Relaxed structures from a DFT study of N on O's site in amorphous In-Zn oxide (In:Zn = 1:5)

They can include metastable forms and reference structures, such as a clean host or a free molecule. Learned potentials proposed many of the starting structures, and made any amorphous part.

A periodic cell (In12O78Zn60), relaxed in r2SCAN:
150
Lattice="12.3083 0 0 0 12.3083 0 0 0 12.3083" pbc="T T T"
O 5.54 7.18 0.1
Zn 9.959 7.707 0.062
Zn 6.509 0.007 0.194
O 0.4 0.287 0.178
Zn 7.462 6.354 0.235
Zn 8.475 10.187 0.34
O 9.667 5.67 0.371
Zn 6.25 3.079 0.546
O 1.311 4.832 0.468
Zn 3.331 10.912 0.495
O 11.905 7.291 0.558
Zn 9.307 2.007 0.701
O 3.021 1.342 0.979
O 2.851 7.515 1.03
Zn 11.23 11.687 1.076
O 4.716 4.396 1.198
O 5.033 11.299 1.235
In 11.724 5.215 1.289
In 0.884 8.658 1.485
O 9.045 8.674 1.524
O 7.822 2.954 1.696
In 2.823 5.507 1.726
Zn 1.442 0.61 1.803
Zn 4.721 7.762 1.758
O 7.794 11.475 1.758
Zn 8.764 4.623 1.898
O 10.281 0.871 1.989
Zn 3.769 2.784 2.044
O 7.385 5.964 2.287
O 11.851 10.185 2.256
Zn 6.38 10.446 2.368
O 5.349 1.751 2.524
O 2.547 11.308 2.504
O 10.477 4.023 2.588
Zn 7.818 7.779 2.806
In 4.286 0.078 2.945
Zn 5.674 5.121 2.937
O 6.038 8.678 2.907
Zn 10.116 9.463 2.893
O 2.551 3.887 2.972
Zn 11.149 2.179 3.139
O 4.238 6.425 3.143
Zn 8.939 12.277 3.065
O 0.407 0.977 3.429
Zn 6.924 2.428 3.395
O 12.305 5.718 3.437
O 1.508 8.344 3.419
Zn 11.983 11.43 3.865
Zn 2.175 10.111 4.001
O 10.085 11.033 4.128
O 8.07 1.171 4.326
O 5.844 3.796 4.345
Zn 1.437 4.53 4.346
O 8.907 8.439 4.325
Zn 10.802 4.774 4.38
Zn 3.04 7.302 4.355
O 5.578 11.253 4.391
Zn 0.322 7.3 4.566
Zn 5.459 9.213 4.681
O 3.53 0.955 4.911
O 10.825 2.825 4.992
O 3.533 9.104 4.969
O 1.111 11.252 5.222
In 1.47 1.071 5.309
O 1.885 6.149 5.407
Zn 7.04 12.275 5.416
Zn 4.606 2.572 5.488
Zn 9.15 2.158 5.614
O 1.38 3.141 5.649
O 11.78 8.684 5.642
Zn 8.531 7.155 5.652
O 10.117 5.86 5.821
In 9.793 9.83 5.853
Zn 4.442 11.918 5.999
Zn 6.255 4.561 6.1
O 7.905 3.473 6.43
O 5.784 1.179 6.485
O 5.663 8.648 6.518
O 7.971 10.942 6.485
Zn 12.02 2.873 6.561
O 7.293 6.107 6.638
Zn 0.52 10.087 6.744
O 4.408 4.076 6.798
Zn 2.744 5.204 6.916
Zn 11.078 7.331 6.866
Zn 3.66 8.743 6.88
O 11.091 11.046 7.095
O 9.345 8.222 7.264
O 0.711 1.236 7.418
O 9.146 1.326 7.394
In 9.087 4.845 7.404
Zn 6.459 10.17 7.452
Zn 7.237 2.032 7.686
O 3.35 6.957 7.719
Zn 6.235 7.301 7.735
O 4.614 11.08 7.739
O 10.908 3.773 7.845
O 2.102 9.528 7.833
Zn 9.316 11.794 7.756
O 12.235 6.917 8.247
Zn 5.038 0.606 8.446
O 1.738 4.298 8.449
Zn 12.223 5.033 8.477
Zn 1.627 7.719 8.455
Zn 12.059 12.208 8.479
Zn 1.803 2.308 8.638
Zn 10.116 2.225 8.834
Zn 4.471 3.651 8.77
O 6.348 3.313 8.967
O 7.086 9.165 9.012
O 6.822 0.457 9.115
O 3.7 1.821 9.057
O 8.934 5.806 9.262
In 8.885 7.957 9.339
Zn 3.304 10.396 9.251
O 5.992 6.602 9.478
Zn 4.009 6.691 9.496
O 9.321 10.991 9.48
O 0.284 10.774 9.643
Zn 7.123 4.929 9.74
Zn 7.414 11.086 9.842
O 11.166 1.04 9.91
O 8.8 3.153 9.885
O 4.086 8.761 10.183
O 3.84 4.852 10.345
Zn 10.944 10.115 10.305
Zn 7.153 2.025 10.397
O 1.797 6.961 10.358
O 11.891 5.128 10.456
O 10.637 8.225 10.497
O 1.607 2.491 10.676
In 1.725 4.671 10.709
Zn 12.164 7.086 10.682
O 3.137 11.668 10.815
Zn 9.697 0.128 10.854
In 9.944 4.484 10.937
In 6.111 8.534 10.85
In 3.469 1.438 11.216
Zn 1.161 11.341 11.2
O 8.087 7.791 11.346
Zn 12.184 1.917 11.451
Zn 2.766 8.208 11.516
O 6.838 10.464 11.572
O 5.556 1.669 11.691
O 6.914 4.654 11.688
O 8.212 0.956 11.753
Zn 5.051 5.34 11.768
O 10.186 10.868 12.012
O 10.837 3.055 12.266
O 1.819 9.786 12.292

A periodic cell (In12O78Zn60), relaxed in r2SCAN:
150
Lattice="12.3083 0 0 0 12.3083 0 0 0 12.3083" pbc="T T T"
Zn 6.731 0.225 0.233
O 0.535 0.323 0.189
O 5.558 7.435 0.18
Zn 10.104 7.799 0.158
Zn 8.353 10.044 0.216
Zn 7.5 6.704 0.294
Zn 6.306 3.446 0.444
O 9.783 5.802 0.427
Zn 9.337 2.053 0.551
O 1.025 5.236 0.803
Zn 11.258 11.839 1.019
O 2.83 7.761 1.136
O 3.074 1.576 1.236
O 5.168 11.572 1.226
O 4.796 4.531 1.306
O 7.846 2.982 1.535
O 11.568 7.752 1.597
O 8.984 8.743 1.606
O 7.915 11.534 1.586
In 2.886 5.683 1.693
In 1.024 8.978 1.655
In 11.552 5.615 1.769
Zn 4.722 8.024 1.817
Zn 1.468 0.62 1.894
O 10.32 0.999 1.917
Zn 8.698 4.704 1.882
O 7.458 6.146 2.211
Zn 3.86 3.011 2.278
O 12.013 10.529 2.275
Zn 6.464 10.66 2.423
O 2.468 11.311 2.535
Zn 10.442 9.44 2.562
O 10.331 4.113 2.738
In 4.186 0.117 2.859
Zn 5.767 5.38 2.947
O 6.095 8.853 2.867
Zn 7.861 7.895 2.97
Zn 9.053 12.232 2.967
O 2.567 4.164 3.054
O 4.265 6.608 3.147
O 5.227 1.907 3.152
Zn 11.1 2.271 3.182
Zn 7.123 2.502 3.305
O 0.398 1.115 3.523
O 1.512 8.466 3.587
O 12.085 5.674 3.863
Zn 11.915 11.574 3.947
O 10.062 10.874 4.022
Zn 2.21 10.283 4.134
O 8.249 1.19 4.226
O 6.381 4.085 4.184
O 5.69 11.294 4.276
Zn 1.357 4.624 4.404
Zn 3.096 7.454 4.42
Zn 0.25 7.388 4.536
Zn 10.489 4.729 4.65
O 8.365 8.336 4.742
Zn 5.586 9.24 4.685
O 3.462 0.842 4.92
O 3.635 9.277 4.929
Zn 4.855 2.425 5.054
O 10.8 2.781 5.09
Zn 7.167 12.245 5.239
O 1.01 11.32 5.292
In 1.494 1.133 5.4
O 1.927 6.293 5.491
O 11.556 8.599 5.621
In 9.65 9.715 5.747
Zn 9.141 2.065 5.758
O 1.432 3.292 5.801
Zn 6.42 4.447 6.044
Zn 4.626 12.092 6.022
O 9.764 5.748 6.1
O 5.973 1.206 6.228
Zn 8.133 7.117 6.153
O 4.502 3.771 6.447
O 7.981 10.937 6.449
O 5.595 8.537 6.523
Zn 12.005 2.824 6.614
O 7.92 3.318 6.641
Zn 0.355 9.979 6.588
Zn 2.788 4.701 6.77
Zn 10.865 7.199 6.864
Zn 3.772 9.412 6.86
O 7.011 5.932 7.124
O 11.08 10.973 7.149
Zn 1.797 7.233 7.254
Zn 6.548 10.005 7.348
O 9.317 8.288 7.405
O 9.136 1.163 7.537
O 0.75 1.259 7.494
O 1.95 9.188 7.458
O 4.656 11.029 7.602
Zn 7.172 1.736 7.693
O 3.557 6.422 7.651
Zn 5.453 6.959 7.692
In 8.972 4.666 7.818
Zn 9.348 11.609 7.813
O 0.038 6.747 7.948
O 10.954 3.68 7.963
Zn 4.734 3.085 8.219
Zn 0.067 4.865 8.44
Zn 12.138 12.075 8.459
O 1.9 4.284 8.588
Zn 1.826 2.316 8.776
Zn 10.135 2.112 8.95
O 6.945 9.216 9.039
Zn 4.541 0.047 9.066
O 3.681 1.815 9.144
O 6.316 3.488 9.111
O 6.487 0.515 9.168
Zn 2.162 9.475 9.387
O 8.866 6.041 9.469
Zn 3.364 6.148 9.526
In 8.962 8.393 9.466
O 9.13 10.73 9.509
O 8.871 3.335 9.731
Zn 6.937 5.252 9.724
O 5.462 6.642 9.699
O 0.721 10.802 9.685
Zn 7.233 11.154 9.75
O 11.175 0.806 9.894
Zn 12.278 7.215 9.898
O 1.886 7.536 9.983
Zn 7.14 2.145 10.331
O 11.926 5.3 10.372
O 10.837 8.238 10.617
In 5.926 8.512 10.709
O 3.926 9.366 10.665
O 1.57 2.474 10.841
O 3.44 12.059 10.849
Zn 9.694 12.129 10.781
In 9.94 4.685 10.941
Zn 11.735 9.938 10.979
In 1.343 4.509 11.202
O 3.287 5.214 11.22
Zn 12.082 1.767 11.419
O 8.109 8.187 11.43
Zn 1.631 11.488 11.36
O 8.308 0.991 11.527
In 3.559 1.753 11.471
O 6.582 10.599 11.505
Zn 2.644 8.216 11.624
O 6.939 5 11.698
O 5.652 1.887 11.817
Zn 5.048 5.649 11.816
Zn 4.557 10.831 11.872
O 10.803 3.062 12.039
O 1.18 9.642 12.013
O 10.283 10.752 12.062

A periodic cell (In12O78Zn60), relaxed in r2SCAN:
150
Lattice="12.3083 0 0 0 12.3083 0 0 0 12.3083" pbc="T T T"
Zn 9.997 7.875 0.043
O 0.592 0.366 0.161
O 5.684 7.307 0.242
Zn 6.775 0.275 0.257
O 9.924 5.947 0.321
Zn 7.637 6.53 0.26
Zn 8.394 10.182 0.258
Zn 6.339 3.431 0.484
Zn 9.349 2.16 0.583
O 0.995 5.383 0.775
Zn 11.277 11.94 1.001
O 2.881 7.867 1.146
O 3.115 1.507 1.308
O 4.783 4.521 1.292
O 5.208 11.644 1.268
O 9.063 8.823 1.514
O 7.819 2.92 1.613
O 7.922 11.623 1.649
In 2.868 5.792 1.682
In 11.488 5.662 1.76
Zn 4.787 8.033 1.775
In 1.232 9.202 1.78
Zn 1.488 0.534 1.9
O 10.338 1.067 1.924
O 11.7 7.833 2.037
O 7.517 6.174 2.178
O 12.046 10.625 2.233
Zn 3.814 3.046 2.279
Zn 8.459 4.561 2.542
Zn 6.491 10.699 2.452
Zn 10.506 9.452 2.567
O 2.5 11.166 2.587
O 10.312 4.143 2.766
O 6.138 8.882 2.844
In 4.172 0.119 2.885
Zn 5.778 5.429 2.884
Zn 7.918 7.939 2.865
O 2.509 4.221 2.964
Zn 9.097 12.293 2.994
O 4.293 6.632 3.144
Zn 11.153 2.301 3.18
O 5.124 1.989 3.317
Zn 7.031 2.379 3.345
O 0.44 1.121 3.491
O 1.641 8.47 3.708
O 12.115 5.701 3.887
Zn 11.924 11.602 3.92
O 6.826 4.25 4.002
Zn 12.237 7.622 4.039
O 10.086 10.905 3.99
O 8.213 1.158 4.283
Zn 2.357 10.243 4.336
O 5.662 11.284 4.279
Zn 1.369 4.686 4.375
Zn 3.147 7.405 4.51
O 8.627 8.231 4.581
Zn 10.559 4.731 4.684
Zn 5.627 9.184 4.683
O 3.44 0.674 4.981
O 10.817 2.748 5.08
Zn 4.739 2.223 5.231
O 3.745 9.199 5.192
O 1.009 11.319 5.252
Zn 7.136 12.218 5.281
In 1.474 1.09 5.396
O 11.494 8.607 5.501
O 2.254 6.055 5.609
O 1.439 3.225 5.689
In 9.619 9.718 5.683
Zn 9.17 2.032 5.776
Zn 6.51 4.401 5.899
Zn 4.611 11.857 6.042
O 9.767 5.734 6.073
Zn 8.01 7.234 6.098
O 5.902 1.067 6.345
O 6.194 8.345 6.313
O 4.593 3.747 6.423
O 7.981 10.914 6.439
Zn 0.229 9.991 6.466
Zn 12.026 2.808 6.594
O 7.92 3.259 6.625
Zn 2.784 4.467 6.653
Zn 10.861 7.195 6.746
O 7.058 5.835 7.09
Zn 1.752 7.183 7.107
O 11.054 11.045 7.098
Zn 3.714 9.185 7.16
O 1.725 9.171 7.327
Zn 6.561 9.936 7.347
O 9.328 8.302 7.357
O 0.768 1.278 7.498
O 9.136 1.147 7.564
Zn 7.175 1.714 7.724
Zn 5.629 7.004 7.696
O 4.673 10.833 7.653
In 8.976 4.689 7.755
O 3.682 7.282 7.777
Zn 9.316 11.583 7.807
O 10.982 3.688 7.921
O 0.025 6.726 7.884
Zn 4.757 3.019 8.222
Zn 0.137 4.84 8.373
Zn 12.065 12.136 8.426
O 2 4.29 8.455
Zn 1.863 2.324 8.788
Zn 10.137 2.157 8.93
O 3.689 1.735 9.11
O 6.344 3.412 9.09
O 6.946 9.193 9.064
Zn 4.565 12.264 9.083
O 6.487 0.464 9.203
Zn 1.568 9.367 9.199
O 8.919 6.053 9.429
In 8.972 8.37 9.412
Zn 3.476 6.544 9.549
O 9.153 10.739 9.52
O 8.889 3.386 9.709
Zn 7 5.176 9.696
O 5.565 6.596 9.694
O 0.6 10.894 9.72
Zn 12.189 7.157 9.845
Zn 7.245 11.11 9.77
O 11.192 0.886 9.9
O 1.776 7.641 10.018
O 11.99 5.25 10.295
Zn 7.146 2.131 10.35
O 10.86 8.298 10.591
Zn 9.69 12.202 10.742
In 6.043 8.445 10.806
O 1.652 2.56 10.861
In 9.986 4.709 10.922
O 4.134 9.296 10.898
O 3.491 12.012 10.879
Zn 11.696 9.992 11.072
In 1.418 4.608 11.213
O 3.287 5.463 11.162
Zn 1.669 11.485 11.325
Zn 12.127 1.832 11.417
O 8.143 8.09 11.379
O 8.337 1.065 11.547
In 3.576 1.698 11.503
Zn 2.621 8.358 11.613
O 6.702 10.629 11.579
O 6.974 4.897 11.658
O 5.647 1.891 11.838
Zn 5.09 5.602 11.787
Zn 4.643 10.805 11.957
O 10.84 3.111 12.057
O 1.158 9.704 12.062
O 10.269 10.866 12.072

A periodic cell (In12NO77Zn60, charge +1), relaxed in r2SCAN:
150
Lattice="12.3083 0 0 0 12.3083 0 0 0 12.3083" pbc="T T T"
O 0.538 0.335 0.243
O 9.87 5.888 0.223
Zn 7.559 6.474 0.221
O 5.606 7.26 0.184
Zn 6.8 0.21 0.264
Zn 8.429 10.087 0.262
O 1.05 5.337 0.376
Zn 6.4 3.362 0.467
Zn 9.372 2.137 0.628
Zn 11.292 11.773 1.101
O 2.801 7.934 1.161
O 3.124 1.546 1.3
O 4.909 4.381 1.29
In 11.466 4.958 1.27
O 5.174 11.639 1.268
O 9.204 8.692 1.511
O 7.848 2.885 1.641
O 7.931 11.479 1.675
Zn 4.716 7.871 1.769
In 1.515 9.557 1.824
Zn 1.467 0.748 1.91
O 10.366 0.987 1.924
In 2.142 6.066 2.023
O 7.453 6.153 2.146
Zn 3.717 3.181 2.229
O 11.915 10.319 2.351
Zn 6.414 10.63 2.417
Zn 8.41 4.559 2.578
O 2.464 11.272 2.668
O 10.269 4.03 2.796
Zn 5.657 5.391 2.84
N 0.015 6.291 2.805
Zn 7.869 7.889 2.817
O 6.077 8.8 2.815
In 4.182 0.207 2.869
O 2.232 4.154 2.857
Zn 10.147 9.534 2.896
Zn 9.012 0.045 2.977
O 4.095 6.534 3.117
Zn 11.096 2.201 3.251
Zn 6.937 2.42 3.342
O 5.021 2.088 3.351
O 0.431 1.094 3.531
O 1.699 8.57 3.696
Zn 11.946 11.564 3.913
O 6.787 4.292 3.974
Zn 12.226 7.839 3.955
O 10.056 11.094 4.113
O 12.196 5.654 4.2
O 8.147 1.209 4.261
O 5.652 11.306 4.25
O 8.815 8.417 4.398
Zn 1.466 4.562 4.508
Zn 2.399 10.296 4.468
Zn 10.508 4.698 4.635
Zn 3.172 7.423 4.585
Zn 5.622 9.238 4.653
O 3.42 0.652 4.996
O 10.803 2.726 5.109
Zn 4.683 2.24 5.275
O 3.772 9.205 5.253
O 0.986 11.313 5.3
Zn 7.12 12.246 5.278
In 1.464 1.062 5.45
O 11.513 8.697 5.462
O 2.325 6.017 5.666
Zn 9.124 2.04 5.762
O 1.457 3.161 5.826
In 9.641 9.835 5.791
Zn 6.44 4.414 5.859
Zn 8.107 7.305 5.922
O 9.749 5.814 5.959
Zn 4.623 11.88 6.052
O 6.357 8.417 6.207
O 5.888 1.091 6.35
O 4.562 3.765 6.473
O 7.972 10.987 6.475
Zn 11.973 2.745 6.639
O 7.884 3.291 6.572
Zn 0.225 10.021 6.554
Zn 10.905 7.22 6.654
Zn 2.769 4.462 6.802
O 7.088 5.905 6.899
Zn 1.79 7.192 7.123
Zn 3.701 9.255 7.227
O 11.016 11.035 7.173
O 9.355 8.306 7.309
Zn 6.56 9.974 7.346
O 1.721 9.182 7.377
O 0.695 1.229 7.535
O 9.114 1.193 7.563
In 8.896 4.775 7.628
Zn 5.722 7.097 7.571
Zn 7.147 1.776 7.733
O 3.744 7.351 7.72
O 4.694 10.864 7.666
O 0.032 6.755 7.837
O 10.846 3.711 7.857
Zn 9.268 11.655 7.88
Zn 4.747 3.053 8.287
Zn 12.3 4.864 8.275
O 1.827 4.222 8.518
Zn 12.014 12.123 8.514
Zn 1.815 2.217 8.814
Zn 10.122 2.168 8.927
O 6.402 3.391 9.031
O 3.678 1.738 9.098
O 6.973 9.249 9.059
Zn 4.599 12.294 9.1
O 6.518 0.471 9.223
O 8.88 6.033 9.347
Zn 1.59 9.337 9.261
In 8.958 8.372 9.367
Zn 3.675 6.603 9.485
O 5.707 6.713 9.525
O 9.182 10.751 9.558
Zn 6.92 5.171 9.703
O 0.59 10.869 9.746
O 8.869 3.283 9.831
Zn 12.205 7.113 9.833
Zn 7.266 11.122 9.81
O 11.193 0.949 9.98
O 1.817 7.565 10.022
O 11.945 5.204 10.211
Zn 7.194 2.121 10.377
O 10.861 8.263 10.552
O 3.566 5.158 10.723
In 1.595 4.617 10.838
In 9.938 4.724 10.799
In 6.033 8.442 10.781
Zn 9.728 12.194 10.809
O 1.647 2.488 10.859
O 4.106 9.284 10.87
O 3.478 12.026 10.882
Zn 11.689 9.952 11.083
Zn 1.643 11.545 11.32
O 8.128 8.08 11.369
In 3.607 1.722 11.493
Zn 12.149 1.875 11.506
O 8.375 1.027 11.626
O 6.923 4.868 11.625
Zn 2.594 8.347 11.617
O 6.698 10.59 11.604
O 5.685 1.826 11.811
Zn 4.636 10.806 11.923
Zn 4.955 5.497 11.962
O 1.165 9.749 12.088
O 10.278 10.812 12.096
O 10.917 3.233 12.251
Zn 9.945 7.791 12.255

A periodic cell (In12NO77Zn60, charge +1), relaxed in HSE06:
150
Lattice="12.3083 0 0 0 12.3083 0 0 0 12.3083" pbc="T T T"
O 0.539 0.342 0.245
O 9.892 5.878 0.204
Zn 7.536 6.453 0.216
O 5.6 7.255 0.183
Zn 6.801 0.202 0.29
Zn 8.445 10.126 0.292
O 1.049 5.314 0.376
Zn 6.392 3.355 0.472
Zn 9.376 2.139 0.625
Zn 11.297 11.778 1.102
O 2.778 7.933 1.166
O 3.127 1.541 1.299
O 4.908 4.375 1.288
In 11.468 4.964 1.265
O 5.168 11.642 1.279
O 9.196 8.699 1.498
O 7.842 2.877 1.644
O 7.925 11.474 1.716
Zn 4.705 7.863 1.764
In 1.506 9.562 1.824
Zn 1.47 0.747 1.909
O 10.368 0.988 1.933
In 2.125 6.066 2.009
O 7.459 6.153 2.144
Zn 3.715 3.178 2.223
O 11.909 10.314 2.353
Zn 6.393 10.634 2.435
Zn 8.403 4.55 2.571
O 2.469 11.271 2.656
O 10.271 4.043 2.786
Zn 5.655 5.39 2.83
N 0.02 6.277 2.8
Zn 7.861 7.898 2.802
O 6.066 8.799 2.817
In 4.176 0.21 2.868
O 2.246 4.172 2.85
Zn 10.119 9.555 2.893
Zn 9.015 0.065 2.993
O 4.083 6.531 3.106
Zn 11.103 2.214 3.245
Zn 6.926 2.421 3.346
O 5.01 2.076 3.359
O 0.435 1.096 3.532
O 1.692 8.578 3.682
Zn 11.945 11.564 3.908
O 6.775 4.29 3.974
Zn 12.24 7.832 3.952
O 10.055 11.099 4.122
O 12.215 5.648 4.163
O 8.136 1.213 4.274
O 5.644 11.311 4.264
O 8.801 8.442 4.391
Zn 1.483 4.562 4.502
Zn 2.394 10.299 4.452
Zn 10.535 4.703 4.623
Zn 3.162 7.417 4.571
Zn 5.615 9.238 4.655
O 3.407 0.647 4.999
O 10.806 2.734 5.108
O 3.763 9.201 5.234
Zn 4.675 2.228 5.283
O 0.988 11.321 5.292
Zn 7.117 12.25 5.291
In 1.461 1.062 5.443
O 11.499 8.7 5.445
O 2.32 6.022 5.674
Zn 9.127 2.051 5.763
O 1.451 3.154 5.813
In 9.64 9.839 5.788
Zn 6.443 4.415 5.863
O 9.768 5.837 5.93
Zn 8.097 7.338 5.919
Zn 4.625 11.885 6.049
O 6.342 8.432 6.22
O 5.889 1.096 6.363
O 4.559 3.756 6.482
Zn 0.22 10.022 6.528
O 7.978 10.98 6.474
Zn 11.97 2.745 6.643
O 7.908 3.316 6.573
Zn 10.907 7.239 6.657
Zn 2.764 4.455 6.792
O 7.095 5.92 6.876
Zn 1.792 7.195 7.14
Zn 3.699 9.253 7.199
O 11.014 11.03 7.173
O 9.353 8.315 7.315
O 1.718 9.19 7.362
Zn 6.563 9.979 7.363
O 0.702 1.229 7.521
O 9.111 1.199 7.564
In 8.917 4.817 7.573
Zn 5.729 7.094 7.58
Zn 7.16 1.791 7.74
O 3.747 7.358 7.726
O 4.691 10.862 7.659
O 0.028 6.757 7.841
O 10.841 3.725 7.857
Zn 9.267 11.656 7.871
Zn 4.758 3.044 8.296
Zn 12.303 4.869 8.289
O 1.825 4.21 8.512
Zn 12.013 12.131 8.512
Zn 1.829 2.216 8.809
Zn 10.097 2.189 8.928
O 6.426 3.362 9.017
O 3.685 1.73 9.105
O 6.98 9.246 9.074
Zn 4.611 12.293 9.093
O 6.526 0.45 9.234
Zn 1.579 9.355 9.237
O 8.898 5.989 9.321
In 8.958 8.38 9.364
Zn 3.68 6.637 9.498
O 5.718 6.697 9.527
O 9.185 10.761 9.556
Zn 6.948 5.145 9.7
Zn 12.207 7.107 9.841
O 0.583 10.876 9.751
Zn 7.277 11.111 9.847
O 8.876 3.24 9.935
O 11.192 0.964 9.969
O 1.805 7.603 10.021
O 11.959 5.197 10.22
Zn 7.191 2.09 10.395
O 10.851 8.264 10.54
O 3.537 5.196 10.73
In 1.598 4.601 10.848
In 9.956 4.715 10.793
In 6.044 8.42 10.782
Zn 9.742 12.201 10.805
O 1.669 2.487 10.866
O 4.13 9.263 10.888
O 3.478 12.014 10.892
Zn 11.685 9.945 11.081
O 8.124 8.027 11.335
Zn 1.635 11.544 11.322
In 3.609 1.695 11.499
Zn 12.156 1.88 11.5
O 6.897 4.855 11.619
Zn 2.588 8.365 11.621
O 6.71 10.567 11.633
O 8.374 0.992 11.655
O 5.672 1.819 11.816
Zn 4.654 10.801 11.921
Zn 4.95 5.487 11.955
O 1.16 9.758 12.101
O 10.287 10.82 12.095
Zn 9.921 7.779 12.242
O 10.935 3.235 12.265

A periodic cell (In12O78Zn60), relaxed in HSE06:
150
Lattice="12.3083 0 0 0 12.3083 0 0 0 12.3083" pbc="T T T"
Zn 9.956 7.852 0.015
O 0.593 0.373 0.165
Zn 7.597 6.512 0.249
O 5.664 7.302 0.231
Zn 6.784 0.276 0.277
O 9.956 5.933 0.308
Zn 8.412 10.214 0.284
Zn 6.322 3.43 0.491
Zn 9.348 2.16 0.584
O 0.998 5.373 0.8
Zn 11.289 11.94 1.009
O 2.864 7.849 1.151
O 3.115 1.521 1.296
O 4.766 4.53 1.288
O 5.209 11.666 1.277
O 9.069 8.818 1.498
O 7.807 2.918 1.613
In 2.867 5.795 1.705
O 7.922 11.622 1.675
In 11.488 5.664 1.765
Zn 4.787 8.019 1.775
In 1.193 9.155 1.771
Zn 1.498 0.541 1.902
O 10.34 1.068 1.93
O 11.7 7.821 2.057
O 7.517 6.177 2.168
O 12.051 10.609 2.23
Zn 3.806 3.049 2.274
Zn 8.451 4.558 2.534
Zn 6.472 10.709 2.461
Zn 10.501 9.446 2.569
O 2.52 11.203 2.593
O 10.309 4.161 2.763
O 6.135 8.886 2.839
In 4.179 0.134 2.89
Zn 5.778 5.428 2.876
Zn 7.915 7.946 2.857
O 2.517 4.232 2.97
Zn 9.104 12.301 3.006
O 4.292 6.632 3.147
Zn 11.155 2.308 3.18
O 5.113 1.993 3.324
Zn 7.025 2.383 3.351
O 0.44 1.12 3.496
O 1.639 8.473 3.693
O 12.115 5.694 3.883
Zn 11.934 11.596 3.909
O 6.823 4.254 4.002
O 10.092 10.898 3.991
Zn 12.248 7.61 4.053
O 8.209 1.16 4.29
Zn 2.357 10.247 4.305
O 5.662 11.293 4.288
Zn 1.366 4.68 4.373
Zn 3.144 7.409 4.51
O 8.625 8.238 4.577
Zn 10.564 4.732 4.689
Zn 5.625 9.188 4.679
O 3.437 0.679 4.993
O 10.817 2.753 5.078
Zn 4.735 2.216 5.242
O 3.743 9.202 5.173
O 1.014 11.318 5.244
Zn 7.139 12.222 5.295
In 1.478 1.081 5.388
O 11.486 8.605 5.499
O 2.243 6.062 5.607
O 1.439 3.206 5.669
In 9.617 9.714 5.676
Zn 9.172 2.036 5.778
Zn 6.524 4.403 5.907
Zn 4.619 11.866 6.043
O 9.778 5.742 6.08
Zn 8.013 7.248 6.107
O 6.187 8.352 6.315
O 5.91 1.074 6.355
O 4.597 3.745 6.429
Zn 0.227 9.993 6.449
O 7.989 10.904 6.434
Zn 12.033 2.801 6.589
O 7.948 3.282 6.625
Zn 2.782 4.459 6.623
Zn 10.859 7.206 6.762
O 7.064 5.842 7.091
Zn 1.753 7.186 7.117
Zn 3.711 9.189 7.134
O 11.057 11.043 7.102
O 1.724 9.177 7.321
O 9.328 8.317 7.361
Zn 6.566 9.931 7.356
O 0.778 1.27 7.481
O 9.129 1.148 7.565
O 4.672 10.832 7.647
Zn 7.182 1.738 7.731
Zn 5.631 7.002 7.699
In 9 4.7 7.751
O 3.684 7.289 7.774
Zn 9.317 11.579 7.799
O 11 3.695 7.913
O 0.026 6.733 7.896
Zn 4.747 3.022 8.232
O 2.001 4.27 8.416
Zn 0.15 4.848 8.385
Zn 12.069 12.138 8.427
Zn 1.87 2.323 8.78
Zn 10.129 2.173 8.918
O 3.689 1.732 9.122
O 6.364 3.375 9.065
O 6.95 9.19 9.076
Zn 4.566 12.263 9.08
O 6.483 0.443 9.21
Zn 1.567 9.379 9.185
O 8.936 6.054 9.416
In 8.964 8.362 9.408
Zn 3.472 6.559 9.546
O 9.152 10.746 9.519
O 8.903 3.419 9.703
Zn 7.016 5.151 9.693
O 5.566 6.585 9.695
O 0.598 10.894 9.73
Zn 7.254 11.099 9.799
O 11.188 0.899 9.887
Zn 12.197 7.155 9.859
O 1.778 7.665 10.022
O 12.016 5.246 10.309
Zn 7.101 2.092 10.361
O 10.849 8.298 10.578
Zn 9.695 12.211 10.733
In 6.044 8.432 10.803
O 1.661 2.57 10.868
In 10.011 4.707 10.913
O 4.154 9.292 10.922
O 3.483 12.009 10.89
O 3.269 5.447 11.132
Zn 11.684 9.988 11.066
In 1.416 4.598 11.252
Zn 1.659 11.476 11.34
Zn 12.131 1.829 11.406
O 8.128 8.051 11.359
O 8.331 1.063 11.55
In 3.566 1.683 11.505
O 6.942 4.883 11.648
Zn 2.627 8.374 11.622
O 6.713 10.619 11.603
O 5.626 1.893 11.841
Zn 5.066 5.601 11.769
O 10.838 3.104 12.044
Zn 4.661 10.82 11.956
O 1.148 9.696 12.075
O 10.275 10.884 12.07
